Relaxed crystal structures

PmAu2Bi (Fm-3m), relaxed in r2SCAN:
{"group": "Fm-3m", "cell": {"a": 7.239}, "sites": [["Pm", "4a", 0, 0, 0], ["Au", "8c", 0.25, 0.25, 0.25], ["Bi", "4b", 0.5, 0.5, 0.5]]}

K7Ba4Bi5 (I-4), relaxed in r2SCAN:
{"group": "I-4", "cell": {"a": 13.335, "c": 8.44}, "sites": [["Bi", "2a", 0, 0, 0], ["Bi", "8g", 0.2185, 0.4044, 0.0118], ["Ba", "8g", 0.1065, 0.2081, 0.2376], ["K", "2c", 0, 0.5, 0.25], ["K", "2d", 0, 0.5, 0.75], ["K", "2b", 0, 0, 0.5], ["K", "8g", 0.2827, 0.5981, 0.7363]]}

Li7Mg4Bi5 (I-4), relaxed in r2SCAN:
{"group": "I-4", "cell": {"a": 10.703, "c": 6.799}, "sites": [["Bi", "2a", 0, 0, 0], ["Bi", "8g", 0.2073, 0.4074, 0.0002], ["Mg", "8g", 0.107, 0.2076, 0.239], ["Li", "2c", 0, 0.5, 0.25], ["Li", "2d", 0, 0.5, 0.75], ["Li", "2b", 0, 0, 0.5], ["Li", "8g", 0.1054, 0.2088, 0.7569]]}

Li7Ca4Bi5 (I-4), relaxed in r2SCAN:
{"group": "I-4", "cell": {"a": 11.285, "c": 7.183}, "sites": [["Bi", "2a", 0, 0, 0], ["Bi", "8g", 0.2074, 0.412, -0.0107], ["Ca", "8g", 0.1066, 0.2108, 0.2316], ["Li", "2c", 0, 0.5, 0.25], ["Li", "2d", 0, 0.5, 0.75], ["Li", "2b", 0, 0, 0.5], ["Li", "8g", 0.1015, 0.2096, 0.7453]]}

Na7Ca4Bi5 (I-4), relaxed in r2SCAN:
{"group": "I-4", "cell": {"a": 11.871, "c": 7.546}, "sites": [["Bi", "2a", 0, 0, 0], ["Bi", "8g", 0.2148, 0.405, 0.0069], ["Ca", "8g", 0.1064, 0.2084, 0.2374], ["Na", "2c", 0, 0.5, 0.25], ["Na", "2d", 0, 0.5, 0.75], ["Na", "2b", 0, 0, 0.5], ["Na", "8g", 0.0993, 0.2147, 0.7591]]}

Na3Li4Ca4Bi5 (I-4), relaxed in r2SCAN:
{"group": "I-4", "cell": {"a": 11.58, "c": 7.262}, "sites": [["Bi", "2a", 0, 0, 0], ["Bi", "8g", 0.2165, 0.4061, -0.0063], ["Ca", "8g", 0.105, 0.2099, 0.2266], ["Na", "2c", 0, 0.5, 0.25], ["Na", "2d", 0, 0.5, 0.75], ["Na", "2b", 0, 0, 0.5], ["Li", "8g", 0.1026, 0.2112, 0.7424]]}

Na2Li5Ca4Bi5 (I-4), relaxed in r2SCAN:
{"group": "I-4", "cell": {"a": 11.485, "c": 7.22}, "sites": [["Bi", "2a", 0, 0, 0], ["Bi", "8g", 0.2109, 0.4082, -0.0142], ["Ca", "8g", 0.1043, 0.211, 0.2273], ["Na", "2c", 0, 0.5, 0.25], ["Li", "2d", 0, 0.5, 0.75], ["Na", "2b", 0, 0, 0.5], ["Li", "8g", 0.1028, 0.2149, 0.7433]]}
